Relaxed structures from a DFT study of interstitial F at the (112)[1-10] symmetric tilt grain boundary in C11b WSi2

They can include metastable forms and reference structures, such as a clean host or a free molecule. Learned potentials proposed many of the starting structures, and made any amorphous part.

A periodic cell (FSi54W27), relaxed in r2SCAN:
82
Lattice="9.6348 0 0 0 9.6348 0 4.8174 4.8174 11.7056" pbc="T T T"
Si 8.082 1.649 1.219
Si 1.63 1.706 1.181
Si 4.916 1.757 1.168
Si 1.668 4.841 1.224
Si 4.875 4.841 1.223
Si 8.084 4.841 1.219
Si 4.917 7.925 1.168
Si 1.63 7.974 1.181
Si 8.082 8.032 1.219
Si 3.87 9.658 2.341
Si 3.267 3.223 2.549
Si 3.268 6.457 2.549
Si 9.55 9.658 2.544
Si 6.492 3.251 2.554
Si 9.673 3.268 2.551
Si 6.492 6.43 2.554
Si 9.672 6.414 2.551
Si 6.532 9.657 2.554
F 2.307 9.657 2.938
W 8.058 1.641 3.844
W 1.662 4.841 3.833
W 4.883 4.84 3.842
W 8.078 4.841 3.849
W 8.058 8.04 3.844
W 4.894 1.66 3.855
W 1.605 1.809 3.899
W 1.607 7.872 3.9
W 4.894 8.021 3.856
Si 3.267 3.259 5.147
Si 6.487 3.254 5.147
Si 3.267 6.423 5.148
Si 6.487 6.427 5.147
Si 6.486 9.658 5.147
Si 9.746 9.658 5.087
Si 9.666 3.255 5.161
Si 9.666 6.426 5.161
Si 3.297 9.658 5.199
Si 11.289 8.032 6.449
Si 11.29 11.282 6.449
Si 4.876 4.84 6.463
Si 8.08 4.84 6.469
Si 11.296 4.84 6.47
Si 4.878 8.04 6.464
Si 8.091 8.055 6.454
Si 4.878 11.275 6.464
Si 8.091 11.26 6.454
W 3.269 9.658 7.735
W 6.48 9.658 7.741
W 9.695 9.658 7.737
W 3.276 3.244 7.755
W 6.482 3.234 7.75
W 9.683 3.243 7.755
W 3.276 6.436 7.755
W 6.482 6.447 7.75
W 9.683 6.438 7.755
Si 4.876 4.841 9.045
Si 8.085 4.841 9.036
Si 11.299 4.84 9.035
Si 4.874 8.05 9.028
Si 11.299 8.047 9.02
Si 8.09 8.057 9.024
Si 4.874 11.267 9.028
Si 8.091 11.259 9.024
Si 11.299 11.269 9.02
Si 9.698 6.445 10.339
Si 6.474 9.658 10.337
Si 9.696 9.658 10.329
Si 12.907 9.658 10.331
Si 9.697 12.87 10.34
Si 6.487 6.444 10.351
Si 12.906 6.441 10.351
Si 6.487 12.872 10.351
Si 12.906 12.874 10.351
W 8.113 4.84 11.638
W 11.301 4.84 11.647
W 4.867 8.064 11.629
W 8.097 8.072 11.622
W 11.312 8.069 11.625
W 8.097 11.244 11.622
W 11.313 11.247 11.625
W 4.867 11.252 11.629
W 4.877 4.841 11.66

A periodic cell (FSi54W27), relaxed in r2SCAN:
82
Lattice="9.6348 0 0 0 9.6348 0 4.8174 4.8174 11.7056" pbc="T T T"
W 0.013 0.024 0.015
W 3.185 0.036 0.019
W 3.196 3.208 0.015
W 9.638 3.217 0.011
W 6.481 6.375 0.266
Si 1.598 1.623 1.297
Si 4.815 1.61 1.298
Si 8.034 1.612 1.296
Si 1.609 4.821 1.296
Si 4.836 4.82 1.331
Si 8.038 4.818 1.346
Si 1.611 8.04 1.298
Si 4.829 8.027 1.299
Si 8.036 8.019 1.331
Si 3.22 3.221 2.614
Si 6.427 3.215 2.625
Si 9.636 3.219 2.614
Si 3.221 6.429 2.621
Si 9.641 6.429 2.625
Si 3.22 9.636 2.614
Si 6.427 9.635 2.621
Si 9.635 9.636 2.614
Si 6.428 6.428 2.691
W 1.61 1.61 3.871
W 4.82 1.608 3.898
W 8.027 1.608 3.894
W 1.613 4.828 3.894
W 4.81 4.815 3.924
W 8.042 4.813 3.927
W 1.613 8.036 3.898
W 4.814 8.041 3.914
W 8.041 8.046 3.924
Si 3.231 3.234 5.174
Si 6.424 3.217 5.192
Si 9.617 3.239 5.166
Si 3.215 6.431 5.194
Si 6.424 6.431 5.198
Si 9.638 6.432 5.193
Si 3.229 9.627 5.179
Si 6.425 9.641 5.194
Si 9.621 9.624 5.174
Si 11.219 11.269 6.29
Si 4.83 4.837 6.507
Si 8.018 4.838 6.5
Si 11.243 4.847 6.497
Si 4.832 8.024 6.507
Si 8.018 8.025 6.507
Si 11.244 8.017 6.505
Si 4.838 11.247 6.505
Si 8.009 11.247 6.497
W 9.592 3.264 7.732
W 3.239 3.244 7.769
W 6.421 3.223 7.807
W 3.214 6.43 7.807
W 6.417 6.439 7.805
W 9.633 6.434 7.807
W 3.237 9.618 7.788
W 6.426 9.642 7.807
W 9.612 9.617 7.768
Si 11.27 11.223 8.509
Si 4.836 4.847 9.086
Si 11.234 4.786 9.088
Si 7.989 4.866 9.065
Si 4.823 8.032 9.1
Si 8.009 8.02 9.086
Si 11.241 8.051 9.095
Si 4.805 11.249 9.095
Si 8.07 11.255 9.088
F 10.976 11.513 10.038
Si 6.415 6.441 10.425
Si 9.64 6.429 10.418
Si 12.84 6.426 10.418
Si 9.532 9.521 10.443
Si 6.43 9.65 10.418
Si 6.427 12.85 10.418
Si 9.462 13.028 10.402
Si 12.969 12.958 10.444
Si 12.902 9.588 10.461
W 11.235 8.017 11.701
W 4.839 11.256 11.701
W 8.067 11.255 11.704
W 11.235 14.423 11.704

A periodic cell (FSi54W27), relaxed in r2SCAN:
82
Lattice="9.6348 0 0 0 9.6348 0 4.8174 4.8174 11.7056" pbc="T T T"
W 3.186 9.628 0.012
W 6.396 9.628 0.001
Si 1.615 1.676 1.24
Si 7.963 1.726 1.227
Si 1.615 7.945 1.241
Si 7.963 7.894 1.227
Si 4.797 1.621 1.277
Si 1.577 4.811 1.282
Si 4.796 4.811 1.278
Si 8.005 4.811 1.281
Si 4.798 8.002 1.277
Si 9.012 9.627 2.4
Si 3.208 3.237 2.61
Si 6.388 3.221 2.613
Si 9.612 3.194 2.607
Si 3.208 6.383 2.61
Si 6.389 6.4 2.613
Si 9.613 6.427 2.607
Si 3.33 9.627 2.602
Si 6.349 9.628 2.612
F 10.575 9.628 3
W 4.821 1.612 3.903
W 7.986 1.63 3.914
W 4.802 4.811 3.908
W 7.997 4.811 3.901
W 11.217 4.811 3.892
W 4.822 8.009 3.903
W 7.986 7.992 3.914
W 1.639 1.78 3.958
W 1.64 7.841 3.958
Si 3.133 9.628 5.146
Si 3.213 3.226 5.22
Si 6.392 3.225 5.205
Si 9.612 3.229 5.207
Si 3.214 6.396 5.22
Si 6.393 6.397 5.206
Si 9.613 6.393 5.206
Si 6.394 9.628 5.205
Si 9.583 9.629 5.258
Si 4.801 4.811 6.528
Si 8.005 4.81 6.522
Si 11.219 4.811 6.529
Si 4.789 8.025 6.513
Si 8.002 8.011 6.523
Si 11.226 8.003 6.508
Si 4.789 11.23 6.513
Si 8.002 11.245 6.523
Si 11.226 11.253 6.508
W 6.399 6.417 7.809
W 9.604 6.407 7.814
W 12.831 6.408 7.814
W 6.4 9.628 7.8
W 9.611 9.628 7.793
W 12.819 9.629 7.795
W 6.399 12.839 7.809
W 9.604 12.85 7.814
W 12.831 12.848 7.814
Si 4.794 4.811 9.095
Si 8.004 4.811 9.103
Si 11.215 4.811 9.094
Si 4.789 8.027 9.083
Si 8.005 8.02 9.086
Si 11.215 8.017 9.079
Si 4.789 11.23 9.083
Si 8.005 11.237 9.086
Si 11.216 11.239 9.079
Si 6.394 6.414 10.41
Si 9.609 6.412 10.41
Si 12.818 6.415 10.399
Si 6.406 9.628 10.396
Si 9.608 9.628 10.39
Si 12.819 9.628 10.388
Si 6.394 12.842 10.41
Si 9.609 12.844 10.41
Si 12.818 12.841 10.399
W 8.013 8.034 11.688
W 11.202 8.039 11.684
W 14.417 8.042 11.681
W 8.013 11.222 11.688
W 11.202 11.217 11.684
W 14.418 11.214 11.681
W 14.403 14.446 11.697

A periodic cell (FSi54W27), relaxed in r2SCAN:
82
Lattice="9.6348 0 0 0 9.6348 0 4.8174 4.8174 11.7056" pbc="T T T"
W 0.461 0.18 0.128
W 0.461 6.243 0.128
W 0.517 3.211 0.194
W 3.738 3.212 0.185
W 6.933 3.211 0.178
W 3.748 6.393 0.172
W 6.914 6.411 0.183
W 6.913 9.647 0.183
W 3.749 9.665 0.173
F 1.16 8.028 1.089
Si 2.122 1.595 1.479
Si 5.346 1.622 1.473
Si 8.527 1.639 1.476
Si 2.122 4.828 1.479
Si 5.346 4.801 1.473
Si 8.527 4.785 1.476
Si 5.386 8.029 1.474
Si 8.404 8.03 1.484
Si 2.723 8.03 1.687
Si 3.73 3.211 2.805
Si 6.939 3.211 2.808
Si 10.158 3.211 2.804
Si 10.12 6.345 2.846
Si 6.938 6.402 2.809
Si 6.937 9.655 2.809
Si 10.12 9.712 2.846
Si 3.772 6.296 2.859
Si 3.772 9.762 2.86
W 2.135 4.797 4.111
W 5.351 4.8 4.108
W 8.539 4.806 4.104
W 2.15 8.029 4.095
W 5.339 8.029 4.085
W 8.549 8.029 4.073
W 2.134 11.26 4.111
W 5.35 11.257 4.108
W 8.539 11.252 4.104
Si 3.733 3.211 5.404
Si 6.944 3.212 5.402
Si 10.146 3.212 5.396
Si 3.735 6.424 5.393
Si 6.943 6.428 5.382
Si 10.159 6.425 5.382
Si 3.735 9.634 5.393
Si 6.944 9.63 5.382
Si 10.159 9.632 5.382
Si 5.337 4.822 6.713
Si 8.547 4.82 6.706
Si 11.763 4.812 6.709
Si 5.337 8.028 6.698
Si 8.548 8.029 6.689
Si 11.758 8.029 6.697
Si 5.337 11.235 6.713
Si 8.547 11.237 6.706
Si 11.763 11.245 6.709
W 3.721 6.431 7.978
W 6.949 6.433 7.978
W 10.154 6.422 7.983
W 3.721 9.627 7.978
W 6.949 9.625 7.978
W 10.154 9.635 7.983
W 3.733 12.846 7.996
W 6.942 12.846 7.998
W 10.152 12.846 7.992
Si 5.327 4.837 9.284
Si 8.55 4.829 9.269
Si 11.763 4.814 9.278
Si 5.333 8.029 9.263
Si 8.547 8.029 9.27
Si 11.752 8.029 9.264
Si 5.327 11.221 9.284
Si 8.55 11.229 9.269
Si 11.763 11.244 9.279
Si 6.969 12.845 10.534
Si 6.939 6.447 10.585
Si 10.16 6.442 10.586
Si 13.339 6.443 10.571
Si 6.94 9.611 10.585
Si 10.16 9.615 10.586
Si 13.339 9.614 10.572
Si 10.158 12.846 10.586
Si 13.419 12.846 10.645

A periodic cell (FSi54W27), relaxed in r2SCAN:
82
Lattice="9.6348 0 0 0 9.6348 0 4.8174 4.8174 11.7056" pbc="T T T"
W 6.419 0.012 0.007
F 1.601 9.004 0.902
Si 4.845 1.637 1.29
Si 7.991 1.637 1.29
Si 1.6 1.76 1.297
Si 1.601 4.777 1.287
Si 4.829 4.818 1.287
Si 8.008 4.818 1.287
Si 4.801 8.042 1.293
Si 8.035 8.042 1.292
Si 1.6 7.44 1.5
Si 3.228 3.226 2.622
Si 6.419 3.225 2.622
Si 9.61 3.227 2.622
Si 6.419 6.434 2.618
Si 6.419 9.641 2.617
Si 3.334 6.392 2.672
Si 9.503 6.392 2.673
Si 3.285 9.678 2.66
Si 9.552 9.679 2.659
W 1.601 1.615 3.887
W 4.824 1.625 3.917
W 8.012 1.625 3.917
W 4.83 4.813 3.921
W 8.008 4.814 3.921
W 11.236 4.824 3.899
W 4.833 8.029 3.924
W 8.005 8.03 3.924
W 11.236 8.014 3.908
Si 3.202 3.22 5.195
Si 6.418 3.22 5.215
Si 9.635 3.22 5.195
Si 3.206 6.429 5.207
Si 6.418 6.431 5.217
Si 9.631 6.429 5.207
Si 3.205 9.64 5.195
Si 9.632 9.64 5.195
Si 6.418 9.653 5.209
Si 4.808 4.827 6.526
Si 8.03 4.827 6.526
Si 11.236 4.827 6.511
Si 4.818 8.035 6.522
Si 8.02 8.035 6.522
Si 11.236 8.041 6.511
Si 4.81 11.252 6.519
Si 8.027 11.252 6.519
Si 11.236 11.25 6.502
W 6.419 3.222 7.811
W 9.64 3.215 7.791
W 12.832 3.215 7.791
W 6.419 6.431 7.809
W 9.638 6.443 7.792
W 12.834 6.443 7.791
W 6.419 9.646 7.805
W 9.629 9.645 7.797
W 12.842 9.645 7.796
Si 4.794 4.837 9.097
Si 8.043 4.837 9.097
Si 11.236 4.831 9.076
Si 4.816 8.035 9.092
Si 8.021 8.035 9.092
Si 11.236 8.047 9.077
Si 4.801 11.248 9.082
Si 8.036 11.248 9.082
Si 11.236 11.251 9.083
Si 6.419 12.829 10.347
Si 9.651 6.46 10.385
Si 12.821 6.46 10.385
Si 6.418 9.641 10.399
Si 9.65 9.639 10.4
Si 12.822 9.639 10.399
Si 9.654 12.859 10.399
Si 12.818 12.859 10.399
Si 6.418 6.38 10.459
W 8.204 4.885 11.647
W 14.267 4.886 11.647
W 11.236 8.049 11.697
W 8.037 8.068 11.702
W 14.435 8.068 11.702
W 8.055 11.233 11.691
W 11.236 11.244 11.704
W 14.417 11.232 11.691

A periodic cell (FSi54W27), relaxed in r2SCAN:
82
Lattice="9.6348 0 0 0 9.6348 0 4.8174 4.8174 11.7056" pbc="T T T"
W 6.417 3.219 0.016
W 6.418 6.429 0.004
Si 4.734 1.648 1.243
Si 8.101 1.648 1.244
Si 4.683 7.997 1.23
Si 8.151 7.997 1.23
Si 1.6 1.611 1.286
Si 1.6 4.829 1.281
Si 4.791 4.831 1.281
Si 8.043 4.831 1.281
Si 1.6 8.038 1.285
Si 6.417 9.043 2.403
Si 3.173 3.24 2.613
Si 9.661 3.241 2.613
Si 6.417 3.363 2.606
Si 3.189 6.421 2.616
Si 6.418 6.381 2.616
Si 9.645 6.422 2.616
Si 3.217 9.646 2.611
Si 9.618 9.645 2.611
F 6.418 10.606 3
W 11.234 1.616 3.895
W 11.234 4.836 3.911
W 4.799 4.855 3.906
W 8.035 4.855 3.906
W 4.78 8.019 3.917
W 8.054 8.019 3.918
W 11.235 8.03 3.905
W 4.631 1.673 3.961
W 8.203 1.672 3.962
Si 6.417 3.167 5.15
Si 3.185 3.247 5.223
Si 9.649 3.248 5.223
Si 3.186 6.426 5.209
Si 6.417 6.428 5.209
Si 9.648 6.426 5.209
Si 3.181 9.647 5.21
Si 9.652 9.646 5.21
Si 6.417 9.616 5.261
Si 4.815 4.822 6.516
Si 8.02 4.822 6.516
Si 11.235 4.833 6.531
Si 4.8 8.035 6.527
Si 8.035 8.035 6.527
Si 11.235 8.038 6.525
Si 4.793 11.258 6.511
Si 8.043 11.258 6.511
Si 11.235 11.252 6.532
W 6.417 3.218 7.799
W 9.637 3.23 7.817
W 12.833 3.23 7.817
W 6.417 6.433 7.803
W 9.628 6.431 7.812
W 12.841 6.431 7.812
W 6.417 9.644 7.797
W 9.639 9.637 7.818
W 12.831 9.637 7.817
Si 4.816 4.823 9.086
Si 8.018 4.823 9.086
Si 11.235 4.828 9.098
Si 4.808 8.039 9.09
Si 8.025 8.039 9.09
Si 11.235 8.037 9.107
Si 4.806 11.249 9.083
Si 8.028 11.249 9.082
Si 11.235 11.249 9.097
Si 6.418 6.439 10.399
Si 9.632 6.426 10.413
Si 12.838 6.426 10.413
Si 6.417 9.641 10.393
Si 9.634 9.642 10.413
Si 12.836 9.642 10.413
Si 6.417 12.852 10.391
Si 9.63 12.85 10.402
Si 12.84 12.851 10.402
W 4.831 4.816 11.684
W 8.003 4.816 11.684
W 4.823 8.046 11.691
W 8.011 8.046 11.691
W 4.828 11.235 11.687
W 8.006 11.235 11.687
W 11.235 14.435 11.7

A periodic cell (FSi54W27), relaxed in r2SCAN:
82
Lattice="9.6348 0 0 0 9.6348 0 4.8174 4.8174 11.7056" pbc="T T T"
Si 1.625 1.609 1.284
Si 4.836 1.609 1.275
Si 8.05 1.609 1.275
Si 1.626 4.818 1.267
Si 4.836 4.816 1.26
Si 8.044 4.826 1.264
Si 1.626 8.035 1.267
Si 4.836 8.037 1.26
Si 8.045 8.028 1.264
Si 3.23 3.21 2.591
Si 6.439 3.213 2.58
Si 9.649 3.212 2.591
Si 3.229 6.426 2.571
Si 6.44 6.426 2.569
Si 9.662 6.426 2.577
Si 3.23 9.642 2.591
Si 6.438 9.639 2.58
Si 9.649 9.64 2.591
W 1.625 1.609 3.899
W 4.834 1.609 3.888
W 8.024 1.609 3.878
W 1.634 4.832 3.869
W 4.823 4.837 3.865
W 8.038 4.84 3.862
W 1.634 8.02 3.869
W 4.823 8.015 3.865
W 8.039 8.012 3.862
Si 6.402 3.341 5.114
Si 9.688 3.292 5.127
Si 6.401 9.51 5.114
Si 9.688 9.561 5.127
Si 3.236 3.236 5.164
Si 3.234 6.426 5.164
Si 6.443 6.426 5.168
Si 9.65 6.426 5.169
Si 3.236 9.617 5.164
Si 7.45 11.243 6.286
Si 4.827 4.836 6.499
Si 8.051 4.809 6.493
Si 11.281 4.853 6.496
Si 4.827 8.015 6.499
Si 8.052 8.043 6.494
Si 11.281 7.998 6.496
Si 4.787 11.244 6.499
Si 11.403 11.243 6.489
F 9.012 11.243 6.884
W 3.26 3.227 7.789
W 6.425 3.245 7.801
W 9.712 3.395 7.845
W 3.241 6.426 7.794
W 6.436 6.426 7.788
W 9.656 6.427 7.779
W 9.713 9.457 7.845
W 3.26 9.625 7.79
W 6.424 9.607 7.801
Si 11.206 11.243 9.033
Si 4.831 4.84 9.092
Si 8.051 4.844 9.093
Si 11.287 4.841 9.107
Si 4.831 8.013 9.093
Si 8.051 8.008 9.093
Si 11.287 8.011 9.107
Si 4.832 11.244 9.093
Si 8.022 11.244 9.144
Si 6.443 6.426 10.409
Si 9.657 6.426 10.415
Si 12.874 6.426 10.415
Si 6.44 9.626 10.41
Si 9.664 9.618 10.395
Si 12.862 9.641 10.4
Si 12.862 12.846 10.4
Si 6.44 12.86 10.41
Si 9.664 12.868 10.395
W 4.837 4.82 11.695
W 8.042 4.83 11.701
W 11.269 4.828 11.7
W 4.837 8.033 11.695
W 8.042 8.022 11.701
W 11.269 8.024 11.701
W 4.838 11.244 11.687
W 8.048 11.244 11.68
W 11.257 11.244 11.682

A periodic cell (FSi54W27), relaxed in r2SCAN:
82
Lattice="9.6348 0 0 0 9.6348 0 4.8174 4.8174 11.7056" pbc="T T T"
Si 1.548 1.5 0.792
Si 4.77 1.509 0.783
Si 7.957 1.509 0.79
Si 4.777 4.735 0.785
Si 7.948 4.734 0.793
Si 1.548 7.964 0.785
Si 4.771 7.957 0.783
Si 7.957 7.956 0.783
Si 1.521 4.711 1
Si 3.171 3.113 2.116
Si 6.364 3.129 2.098
Si 9.556 3.107 2.124
Si 6.365 6.341 2.097
Si 3.168 6.354 2.111
Si 9.561 6.357 2.116
Si 9.578 9.55 2.097
Si 3.155 9.551 2.097
Si 6.364 9.55 2.092
W 1.553 1.519 3.396
W 4.75 1.532 3.367
W 7.982 1.533 3.363
W 1.55 4.736 3.419
W 4.76 4.738 3.392
W 7.967 4.738 3.397
W 1.553 7.946 3.392
W 4.754 7.94 3.376
W 7.981 7.935 3.365
Si 6.368 9.553 4.599
Si 3.159 3.126 4.676
Si 6.366 3.131 4.665
Si 9.576 3.127 4.676
Si 3.159 6.345 4.676
Si 6.367 6.346 4.669
Si 9.575 6.345 4.676
Si 3.161 9.552 4.669
Si 9.581 9.552 4.664
Si 7.979 11.162 5.944
Si 4.755 4.737 5.992
Si 7.974 4.735 5.994
Si 11.172 4.725 5.993
Si 11.185 7.941 5.992
Si 4.769 7.954 5.99
Si 7.977 7.961 5.957
Si 4.776 11.162 5.962
Si 11.184 11.16 5.994
W 6.426 9.6 7.023
W 3.135 3.14 7.275
W 6.356 3.143 7.295
W 9.578 3.13 7.279
W 3.124 6.312 7.27
W 9.586 6.324 7.276
W 6.357 6.374 7.292
W 3.191 9.545 7.291
W 9.598 9.543 7.293
Si 8.086 7.846 8.549
Si 8.025 11.21 8.534
Si 4.762 4.736 8.578
Si 7.962 4.738 8.578
Si 11.171 4.724 8.571
Si 4.584 7.771 8.595
Si 11.184 7.949 8.577
Si 11.186 11.149 8.578
Si 4.647 11.282 8.555
F 6.082 9.308 8.958
Si 9.591 6.319 9.908
Si 12.746 6.298 9.93
Si 6.357 6.379 9.908
Si 9.563 9.55 9.9
Si 12.827 9.543 9.909
Si 6.363 12.747 9.901
Si 9.58 12.767 9.896
Si 12.764 12.781 9.911
Si 6.394 9.576 10.487
W 4.755 4.73 11.188
W 7.97 4.735 11.189
W 11.173 4.726 11.19
W 7.995 7.921 11.226
W 11.178 7.942 11.189
W 4.733 11.183 11.23
W 7.995 11.181 11.207
W 11.182 11.157 11.189
W 4.715 7.901 11.263

A periodic cell (FSi54W27), relaxed in r2SCAN:
82
Lattice="9.6348 0 0 0 9.6348 0 4.8174 4.8174 11.7056" pbc="T T T"
W 9.638 3.205 0.015
W 0.004 9.631 0.003
Si 1.686 4.776 1.242
Si 7.955 4.777 1.242
Si 1.737 8.063 1.229
Si 7.905 8.063 1.229
Si 1.63 1.594 1.28
Si 4.821 1.596 1.28
Si 8.011 1.594 1.28
Si 4.821 4.815 1.285
Si 4.821 8.021 1.284
Si 9.639 7.015 2.402
Si 9.639 3.061 2.604
Si 3.248 3.184 2.612
Si 6.395 3.184 2.612
Si 3.204 6.413 2.609
Si 6.438 6.413 2.609
Si 3.232 9.637 2.615
Si 6.411 9.637 2.615
Si 9.638 9.678 2.615
F 9.638 5.452 2.999
W 4.821 4.809 3.894
W 1.64 8.04 3.916
W 4.821 8.029 3.903
W 8.002 8.04 3.917
W 1.622 11.204 3.905
W 4.821 11.224 3.91
W 8.02 11.205 3.905
W 1.79 4.751 3.961
W 7.853 4.753 3.961
Si 9.638 3.258 5.149
Si 3.236 3.178 5.223
Si 6.406 3.178 5.222
Si 3.239 6.413 5.208
Si 6.403 6.413 5.209
Si 3.234 9.633 5.208
Si 6.407 9.634 5.207
Si 9.638 9.632 5.208
Si 9.637 6.444 5.261
Si 4.821 4.807 6.531
Si 8.013 4.8 6.51
Si 11.263 4.8 6.51
Si 4.821 8.021 6.524
Si 8.021 8.024 6.525
Si 11.256 8.024 6.525
Si 4.821 11.225 6.53
Si 8.036 11.237 6.515
Si 11.241 11.237 6.516
W 3.225 6.422 7.816
W 6.417 6.422 7.816
W 9.638 6.415 7.796
W 3.215 9.627 7.811
W 6.428 9.627 7.811
W 9.638 9.626 7.802
W 3.223 12.83 7.816
W 6.419 12.829 7.816
W 9.638 12.841 7.798
Si 4.821 4.811 9.096
Si 8.027 4.81 9.081
Si 11.249 4.811 9.081
Si 4.821 8.022 9.105
Si 8.03 8.021 9.088
Si 11.247 8.021 9.088
Si 4.821 11.232 9.097
Si 8.037 11.237 9.085
Si 11.239 11.237 9.085
Si 6.422 6.417 10.412
Si 9.639 6.418 10.392
Si 12.855 6.417 10.412
Si 6.424 9.632 10.412
Si 9.639 9.62 10.398
Si 12.852 9.632 10.412
Si 6.426 12.843 10.401
Si 9.638 12.841 10.39
Si 12.851 12.843 10.401
W 8.049 4.824 11.686
W 11.227 4.824 11.686
W 8.044 8.013 11.69
W 11.232 8.013 11.69
W 8.052 11.243 11.683
W 11.224 11.243 11.683
W 4.821 11.258 11.699

A periodic cell (FSi112W56), relaxed in r2SCAN with the first 20 atoms held:
169
Lattice="9.0838 0 0 4.5419 9.0292 0 0 0 28.2656" pbc="T T T"
W 1.135 0.499 0
W 5.677 0.499 0
W 5.677 5.014 0
W 10.219 5.014 0
Si 3.406 3.992 1.119
Si 7.948 3.992 1.119
Si 7.948 8.506 1.119
Si 12.49 8.506 1.119
Si 5.677 2.716 1.341
Si 10.219 2.716 1.341
Si 5.677 7.231 1.341
Si 10.219 7.231 1.341
Si 5.677 2.716 26.925
Si 10.219 2.716 26.925
Si 5.677 7.231 26.925
Si 10.219 7.231 26.925
Si 3.406 3.992 27.147
Si 7.948 3.992 27.147
Si 7.948 8.506 27.147
Si 12.49 8.506 27.147
W 3.405 1.679 2.209
W 7.948 1.679 2.209
W 3.406 6.194 2.21
W 7.948 6.194 2.211
Si 1.135 0.542 2.758
Si 5.677 0.542 2.756
Si 5.677 5.058 2.757
Si 10.219 5.057 2.758
Si 3.405 3.947 3.554
Si 7.948 3.947 3.554
Si 7.947 8.461 3.553
Si 12.49 8.461 3.552
W 5.676 2.811 4.09
W 10.218 2.811 4.095
W 5.676 7.326 4.096
W 10.218 7.326 4.094
Si 3.404 1.691 4.751
Si 7.948 1.691 4.751
Si 3.405 6.207 4.755
Si 7.947 6.207 4.755
Si 1.134 0.552 5.415
Si 5.676 0.551 5.412
Si 5.676 5.067 5.411
Si 10.218 5.066 5.417
W 3.405 3.958 6.101
W 7.946 3.958 6.101
W 7.947 8.466 6.102
W 12.488 8.466 6.102
Si 5.675 2.836 6.691
Si 10.217 2.836 6.711
Si 10.217 7.344 6.702
Si 5.675 7.351 6.712
Si 3.4 1.698 7.4
Si 7.951 1.698 7.4
Si 3.407 6.211 7.408
Si 7.943 6.211 7.408
W 1.133 0.58 8.012
W 5.675 0.568 8.01
W 5.675 5.094 8.03
W 10.217 5.095 8.028
Si 3.399 3.983 8.711
Si 7.951 3.983 8.71
Si 7.945 8.496 8.703
Si 12.489 8.496 8.703
Si 5.675 2.819 9.258
Si 10.216 2.837 9.367
Si 5.675 7.359 9.388
Si 10.217 7.35 9.358
W 3.401 1.728 10.016
W 7.948 1.727 10.016
W 3.413 6.231 10.055
W 7.936 6.231 10.054
Si 1.133 0.581 10.561
Si 5.675 0.582 10.568
Si 5.675 5.066 10.581
Si 10.216 5.086 10.569
Si 3.442 4.012 11.405
Si 7.906 4.012 11.404
Si 7.921 8.507 11.352
Si 12.512 8.507 11.353
W 5.675 2.752 11.811
W 10.216 2.849 11.919
W 5.675 7.426 11.918
W 10.216 7.359 11.889
Si 3.347 1.781 12.74
Si 8.001 1.781 12.74
Si 3.274 6.325 12.774
Si 8.073 6.325 12.774
Si 1.132 0.534 13.016
Si 5.674 0.514 13.001
Si 10.215 5.039 13.009
F 5.672 5.813 13.29
Si 5.673 3.01 14.088
W 7.944 8.536 14.132
W 12.487 8.536 14.131
W 3.295 3.982 14.198
W 8.052 3.983 14.198
Si 5.674 5.198 14.923
Si 5.673 0.495 15.249
Si 1.132 0.502 15.253
Si 10.216 5.041 15.286
Si 3.341 1.761 15.535
Si 8.007 1.761 15.535
Si 3.415 6.294 15.468
Si 7.933 6.294 15.468
W 5.674 7.342 16.336
W 5.674 2.795 16.404
W 10.216 2.821 16.366
W 10.216 7.346 16.366
Si 3.4 3.973 16.918
Si 7.948 3.973 16.918
Si 7.951 8.473 16.91
Si 12.481 8.473 16.909
Si 5.674 5.081 17.628
Si 1.132 0.562 17.703
Si 5.674 0.572 17.694
Si 10.216 5.082 17.706
W 3.407 1.703 18.249
W 7.942 1.703 18.25
W 3.408 6.216 18.232
W 7.94 6.216 18.232
Si 10.216 2.82 18.911
Si 5.674 7.324 18.893
Si 10.216 7.336 18.904
Si 5.674 2.812 18.982
Si 3.403 3.966 19.566
Si 7.946 3.966 19.566
Si 7.945 8.476 19.566
Si 12.488 8.476 19.566
W 1.133 0.56 20.243
W 5.675 5.077 20.232
W 10.217 5.077 20.246
W 5.675 0.559 20.252
Si 3.402 1.681 20.868
Si 7.948 1.681 20.868
Si 3.405 6.197 20.859
Si 7.945 6.197 20.859
Si 5.675 2.822 21.569
Si 10.217 2.821 21.557
Si 5.675 7.335 21.553
Si 10.217 7.333 21.561
W 3.405 3.944 22.167
W 7.946 3.944 22.167
W 7.946 8.456 22.165
W 12.489 8.456 22.165
Si 5.676 5.058 22.847
Si 1.134 0.54 22.85
Si 5.676 0.541 22.852
Si 10.218 5.056 22.852
Si 3.404 1.682 23.514
Si 7.948 1.682 23.514
Si 3.405 6.198 23.512
Si 7.947 6.198 23.512
W 5.676 2.804 24.174
W 10.218 2.804 24.172
W 5.676 7.318 24.169
W 10.218 7.318 24.172
Si 3.405 3.941 24.713
Si 7.947 3.941 24.713
Si 7.947 8.454 24.713
Si 12.489 8.454 24.713
Si 1.135 0.537 25.508
Si 5.677 0.538 25.508
Si 5.677 5.053 25.507
Si 10.219 5.053 25.508
W 3.405 1.676 26.056
W 7.948 1.676 26.056
W 3.406 6.191 26.055
W 7.948 6.191 26.055
